Relaxed structures: I4/mmm TiAl3(001) on F-43m NbFeSb(100)

5 cells of TiAl3(001) on 4 of NbFeSb(100), with [2-10] along [01-1]; the film is strained by −2.0% and −2.0% in the plane and +0.8% along its normal. The learned potential PET-MAD placed the film on the substrate, for up to three pairs of terminations. DFT then relaxed up to 6 Å on each side of the interface, with the rest of the substrate held and the rest of the film rigid, and the same atoms of each slab alone.

The interface (45 Al, 32 Fe, 32 Nb, 32 Sb and 15 Ti atoms), relaxed in r2SCAN+rVV10:
156
Lattice="0 8.3583 0 -8.3583 0 0 0 0 50.4" pbc="T T F"
Fe -6.27 4.177 7.584
Fe -2.091 8.356 7.584
Sb -8.136 0.003 8.584
Sb -4.406 0.002 8.584
Sb -3.957 4.183 8.584
Sb -0.227 4.181 8.584
Nb -2.094 1.888 8.904
Nb -6.269 2.289 8.901
Nb -6.273 6.068 8.904
Nb -2.09 6.468 8.901
Fe -4.179 2.089 10.264
Fe -0.003 2.09 10.263
Fe -4.182 6.269 10.263
Fe 0 6.269 10.264
Nb -8.353 0 11.675
Nb -4.186 0 11.677
Nb -4.173 4.179 11.675
Nb -0.007 4.179 11.677
Sb -6.27 2.095 11.761
Sb -2.089 2.086 11.762
Sb -6.268 6.265 11.762
Sb -2.091 6.274 11.761
Fe -6.269 0 13.201
Fe -2.09 0 13.201
Fe -6.269 4.179 13.201
Fe -2.09 4.179 13.201
Sb -4.179 0 14.678
Sb 0 0 14.678
Nb -6.269 2.09 14.678
Nb -2.09 2.09 14.678
Sb -4.179 4.179 14.678
Sb 0 4.179 14.678
Nb -6.269 6.269 14.678
Nb -2.09 6.269 14.678
Fe -4.179 2.09 16.156
Fe 0 2.09 16.156
Fe -4.179 6.269 16.156
Fe 0 6.269 16.156
Nb -4.179 0 17.633
Nb 0 0 17.633
Sb -6.269 2.09 17.633
Sb -2.09 2.09 17.633
Nb -4.179 4.179 17.633
Nb 0 4.179 17.633
Sb -6.269 6.269 17.633
Sb -2.09 6.269 17.633
Fe -6.269 0 19.111
Fe -2.09 0 19.111
Fe -6.269 4.179 19.111
Fe -2.09 4.179 19.111
Sb -4.179 0 20.588
Sb 0 0 20.588
Nb -6.269 2.09 20.588
Nb -2.09 2.09 20.588
Sb -4.179 4.179 20.588
Sb 0 4.179 20.588
Nb -6.269 6.269 20.588
Nb -2.09 6.269 20.588
Fe -4.179 2.09 22.066
Fe 0 2.09 22.066
Fe -4.179 6.269 22.066
Fe 0 6.269 22.066
Nb -4.179 0 23.544
Nb 0 0 23.544
Sb -6.269 2.09 23.544
Sb -2.09 2.09 23.544
Nb -4.179 4.179 23.544
Nb 0 4.179 23.544
Sb -6.269 6.269 23.544
Sb -2.09 6.269 23.544
Fe -6.269 0 25.021
Fe -2.09 0 25.021
Fe -6.269 4.179 25.021
Fe -2.09 4.179 25.021
Sb -8.351 0.002 26.495
Sb -4.186 0 26.495
Nb -6.263 2.1 26.509
Nb -2.085 2.082 26.483
Sb -4.179 4.175 26.507
Sb -0.001 4.186 26.507
Nb -6.274 6.26 26.509
Nb -2.095 6.278 26.483
Fe -8.328 2.104 27.986
Fe -4.179 2.079 27.962
Fe -4.21 6.258 27.986
Fe 0 6.282 27.962
Sb -2.132 2.021 29.408
Sb -2.048 6.343 29.407
Nb -8.324 0.105 29.46
Sb -6.196 2.198 29.515
Nb -0.036 4.135 29.493
Nb -4.144 4.228 29.492
Sb -6.343 6.166 29.515
Nb -4.215 8.258 29.46
Fe -6.269 0.003 30.733
Fe -2.09 4.183 30.68
Al -2.09 0.005 31.575
Ti -6.27 4.183 31.875
Ti -4.596 0.876 32.186
Al -7.174 1.673 32.243
Ti -1.309 2.468 32.17
Ti -2.871 5.901 32.169
Al -5.365 6.694 32.245
Ti -7.944 7.493 32.188
Al -3.772 3.438 32.286
Al -0.408 4.932 32.285
Al -0.43 0.822 34.317
Al -2.928 1.69 34.312
Al -5.454 2.525 34.313
Al -7.956 3.344 34.325
Al -4.583 5.025 34.325
Al -7.087 5.845 34.314
Al -1.254 6.679 34.312
Al -3.751 7.547 34.317
Al -6.27 0.006 34.364
Al -2.091 4.185 34.367
Ti -2.091 0.006 36.438
Al -6.27 4.185 36.446
Al -4.601 0.839 36.459
Ti -7.108 1.688 36.465
Al -1.262 2.511 36.468
Ti -3.774 3.352 36.474
Ti -0.408 5.017 36.474
Al -2.919 5.859 36.468
Ti -5.431 6.682 36.465
Al -7.939 7.531 36.459
Al -6.27 0.006 38.606
Al -0.42 0.841 38.604
Al -2.927 1.677 38.606
Al -5.435 2.513 38.604
Al -7.942 3.349 38.606
Al -2.091 4.185 38.604
Al -4.598 5.021 38.606
Al -7.106 5.856 38.604
Al -1.255 6.692 38.606
Al -3.763 7.528 38.604
Al -2.091 0.007 40.718
Al -7.106 1.679 40.718
Al -3.763 3.351 40.718
Al -0.42 5.022 40.718
Al -5.435 6.694 40.718
Ti -4.597 0.843 40.767
Ti -1.254 2.514 40.767
Ti -6.269 4.186 40.767
Ti -2.925 5.858 40.767
Ti -7.94 7.529 40.767
Al -6.272 0.009 42.843
Al -0.422 0.846 42.846
Al -2.929 1.681 42.843
Al -5.437 2.518 42.846
Al -7.944 3.352 42.843
Al -2.093 4.189 42.846
Al -4.601 5.024 42.843
Al -7.108 5.861 42.846
Al -1.257 6.696 42.843
Al -3.765 7.533 42.846

The strained slab of I4/mmm TiAl3(001) alone (45 Al and 15 Ti atoms), relaxed in r2SCAN+rVV10:
60
Lattice="0 8.3583 0 -8.3583 0 0 0 0 24" pbc="T T F"
Al -2.095 0.007 6.562
Al -7.11 1.678 6.562
Al -3.766 3.35 6.562
Al -0.423 5.022 6.562
Al -5.438 6.693 6.562
Ti -4.602 0.842 6.705
Ti -1.259 2.514 6.705
Ti -6.274 4.186 6.705
Ti -2.93 5.857 6.705
Ti -7.946 7.529 6.705
Al -6.274 0.006 8.808
Al -0.423 0.842 8.809
Al -2.93 1.678 8.808
Al -5.438 2.514 8.809
Al -7.945 3.35 8.808
Al -2.094 4.186 8.809
Al -4.602 5.021 8.808
Al -7.109 5.857 8.809
Al -1.259 6.693 8.808
Al -3.766 7.529 8.809
Al -4.602 0.842 10.945
Al -1.258 2.514 10.945
Al -6.273 4.185 10.945
Al -2.93 5.857 10.945
Al -7.945 7.529 10.945
Ti -2.094 0.006 10.991
Ti -7.109 1.678 10.991
Ti -3.766 3.35 10.991
Ti -0.423 5.021 10.991
Ti -5.438 6.693 10.991
Al -6.273 0.006 13.123
Al -0.423 0.842 13.122
Al -2.93 1.678 13.123
Al -5.438 2.513 13.122
Al -7.945 3.349 13.123
Al -2.095 4.185 13.122
Al -4.602 5.021 13.123
Al -7.11 5.857 13.122
Al -1.258 6.693 13.123
Al -3.767 7.529 13.122
Al -2.095 0.008 15.235
Al -7.11 1.679 15.235
Al -3.767 3.351 15.235
Al -0.423 5.023 15.235
Al -5.438 6.694 15.235
Ti -4.601 0.843 15.284
Ti -1.257 2.515 15.284
Ti -6.272 4.187 15.284
Ti -2.929 5.858 15.284
Ti -7.944 7.53 15.284
Al -6.276 0.01 17.36
Al -0.425 0.846 17.363
Al -2.933 1.681 17.36
Al -5.44 2.518 17.363
Al -7.948 3.353 17.36
Al -2.097 4.19 17.363
Al -4.604 5.025 17.36
Al -7.112 5.861 17.363
Al -1.261 6.696 17.36
Al -3.768 7.533 17.363

The interface (45 Al, 32 Fe, 32 Nb, 32 Sb and 15 Ti atoms), relaxed in r2SCAN+rVV10:
156
Lattice="0 8.3583 0 -8.3583 0 0 0 0 50.4" pbc="T T F"
Fe -6.27 4.177 7.564
Fe -2.091 8.356 7.564
Sb -8.136 0.003 8.565
Sb -4.406 0.002 8.565
Sb -3.957 4.183 8.565
Sb -0.227 4.181 8.565
Nb -2.094 1.888 8.885
Nb -6.269 2.289 8.882
Nb -6.273 6.068 8.885
Nb -2.09 6.468 8.882
Fe -4.179 2.089 10.244
Fe -0.003 2.09 10.243
Fe -4.182 6.269 10.243
Fe 0 6.269 10.244
Nb -8.353 0 11.656
Nb -4.186 0 11.657
Sb -6.27 2.095 11.742
Sb -2.089 2.086 11.743
Nb -4.173 4.179 11.656
Nb -0.007 4.179 11.657
Sb -6.268 6.265 11.743
Sb -2.091 6.274 11.742
Fe -6.269 0 13.181
Fe -2.09 0 13.181
Fe -6.269 4.179 13.181
Fe -2.09 4.179 13.181
Sb -4.179 0 14.659
Sb 0 0 14.659
Nb -6.269 2.09 14.659
Nb -2.09 2.09 14.659
Sb -4.179 4.179 14.659
Sb 0 4.179 14.659
Nb -6.269 6.269 14.659
Nb -2.09 6.269 14.659
Fe -4.179 2.09 16.136
Fe 0 2.09 16.136
Fe -4.179 6.269 16.136
Fe 0 6.269 16.136
Nb -4.179 0 17.614
Nb 0 0 17.614
Sb -6.269 2.09 17.614
Sb -2.09 2.09 17.614
Nb -4.179 4.179 17.614
Nb 0 4.179 17.614
Sb -6.269 6.269 17.614
Sb -2.09 6.269 17.614
Fe -6.269 0 19.091
Fe -2.09 0 19.091
Fe -6.269 4.179 19.091
Fe -2.09 4.179 19.091
Sb -4.179 0 20.569
Sb 0 0 20.569
Nb -6.269 2.09 20.569
Nb -2.09 2.09 20.569
Sb -4.179 4.179 20.569
Sb 0 4.179 20.569
Nb -6.269 6.269 20.569
Nb -2.09 6.269 20.569
Fe -4.179 2.09 22.046
Fe 0 2.09 22.046
Fe -4.179 6.269 22.046
Fe 0 6.269 22.046
Nb -4.179 0 23.524
Nb 0 0 23.524
Sb -6.269 2.09 23.524
Sb -2.09 2.09 23.524
Nb -4.179 4.179 23.524
Nb 0 4.179 23.524
Sb -6.269 6.269 23.524
Sb -2.09 6.269 23.524
Fe -6.269 0 25.001
Fe -2.09 0 25.001
Fe -6.269 4.179 25.001
Fe -2.09 4.179 25.001
Sb -4.182 0.007 26.503
Nb -6.279 2.095 26.464
Nb -2.09 2.081 26.453
Sb -4.18 4.177 26.499
Sb 0 4.181 26.499
Nb -6.259 6.263 26.464
Nb -2.09 6.277 26.454
Sb -8.355 8.35 26.503
Fe -0.008 2.079 27.943
Fe -4.171 6.279 27.943
Fe -4.206 2.086 27.966
Fe -8.331 6.272 27.966
Sb -6.28 2.053 29.397
Sb -2.115 2.078 29.364
Sb -6.257 6.301 29.397
Sb -2.064 6.276 29.364
Nb -8.27 4.175 29.501
Nb -4.267 4.18 29.501
Nb -0.102 0.035 29.552
Nb -4.077 8.319 29.552
Fe -2.09 4.177 30.622
Fe -6.269 8.356 30.831
Al -6.269 4.175 31.928
Al -2.09 8.354 31.965
Al -4.537 0.875 32.2
Al -7.178 1.654 32.221
Al -1.297 2.54 32.213
Al -3.762 3.386 32.188
Al -0.417 4.965 32.188
Al -2.883 5.811 32.213
Al -5.36 6.697 32.22
Al -8 7.476 32.199
Al -5.418 2.528 34.238
Ti -7.914 3.292 34.248
Ti -4.624 5.059 34.248
Al -7.12 5.823 34.238
Ti -6.269 8.354 34.217
Al -0.452 0.821 34.284
Ti -2.943 1.67 34.251
Al -2.09 4.175 34.306
Ti -1.237 6.681 34.251
Al -3.727 7.53 34.284
Al -4.6 0.835 36.402
Al -7.101 1.665 36.396
Al -1.251 2.495 36.417
Al -3.761 3.341 36.408
Al -6.269 4.175 36.404
Al -0.419 5.009 36.408
Al -2.929 5.856 36.417
Al -5.437 6.685 36.396
Al -7.938 7.515 36.402
Al -2.09 8.354 36.415
Ti -0.418 0.832 38.542
Ti -5.433 2.504 38.542
Ti -2.09 4.175 38.542
Ti -7.104 5.847 38.542
Ti -3.761 7.519 38.542
Al -2.927 1.668 38.601
Al -7.942 3.339 38.601
Al -4.599 5.011 38.601
Al -1.255 6.683 38.601
Al -6.27 8.354 38.601
Al -4.598 0.833 40.75
Al -7.106 1.67 40.751
Al -1.254 2.505 40.75
Al -3.763 3.341 40.751
Al -6.269 4.177 40.75
Al -0.419 5.013 40.751
Al -2.926 5.848 40.75
Al -5.434 6.685 40.751
Al -7.941 7.52 40.75
Al -2.091 8.356 40.751
Ti -2.927 1.668 42.829
Ti -7.942 3.34 42.829
Ti -4.599 5.011 42.829
Ti -1.255 6.683 42.829
Ti -6.27 8.355 42.829
Al -0.42 0.833 42.914
Al -5.435 2.505 42.914
Al -2.092 4.176 42.914
Al -7.107 5.848 42.914
Al -3.763 7.52 42.914

The strained slab of I4/mmm TiAl3(001) alone (45 Al and 15 Ti atoms), relaxed in r2SCAN+rVV10:
60
Lattice="0 8.3583 0 -8.3583 0 0 0 0 24" pbc="T T F"
Al -4.598 0.832 6.662
Al -7.105 1.668 6.661
Al -1.255 2.504 6.662
Al -3.762 3.34 6.661
Al -6.27 4.175 6.662
Al -0.419 5.011 6.661
Al -2.927 5.847 6.662
Al -5.434 6.683 6.661
Al -7.941 7.519 6.662
Al -2.09 8.355 6.661
Ti -2.926 1.668 8.693
Ti -7.941 3.339 8.693
Ti -4.598 5.011 8.693
Ti -1.255 6.683 8.693
Ti -6.27 8.354 8.693
Al -0.419 0.832 8.774
Al -5.434 2.503 8.774
Al -2.09 4.175 8.774
Al -7.105 5.847 8.774
Al -3.762 7.519 8.774
Al -4.598 0.831 10.866
Al -7.107 1.666 10.866
Al -1.255 2.502 10.866
Al -3.763 3.338 10.866
Al -6.27 4.174 10.866
Al -0.42 5.01 10.866
Al -2.927 5.845 10.866
Al -5.435 6.681 10.866
Al -7.942 7.517 10.866
Al -2.092 8.353 10.866
Ti -0.42 0.829 12.991
Al -2.929 1.665 13.049
Ti -5.435 2.501 12.991
Al -7.944 3.337 13.049
Ti -2.091 4.172 12.991
Al -4.601 5.008 13.049
Ti -7.106 5.844 12.991
Al -1.257 6.68 13.049
Ti -3.763 7.516 12.991
Al -6.272 8.351 13.049
Al -4.6 0.83 15.199
Al -7.108 1.667 15.199
Al -1.256 2.502 15.199
Al -3.765 3.338 15.199
Al -6.271 4.174 15.199
Al -0.421 5.01 15.199
Al -2.928 5.845 15.199
Al -5.436 6.682 15.199
Al -7.943 7.517 15.199
Al -2.093 8.353 15.199
Ti -2.929 1.665 17.277
Ti -7.944 3.337 17.277
Ti -4.601 5.009 17.277
Ti -1.257 6.68 17.277
Ti -6.272 8.352 17.277
Al -0.422 0.83 17.362
Al -5.437 2.502 17.362
Al -2.094 4.173 17.362
Al -7.109 5.845 17.362
Al -3.765 7.517 17.362
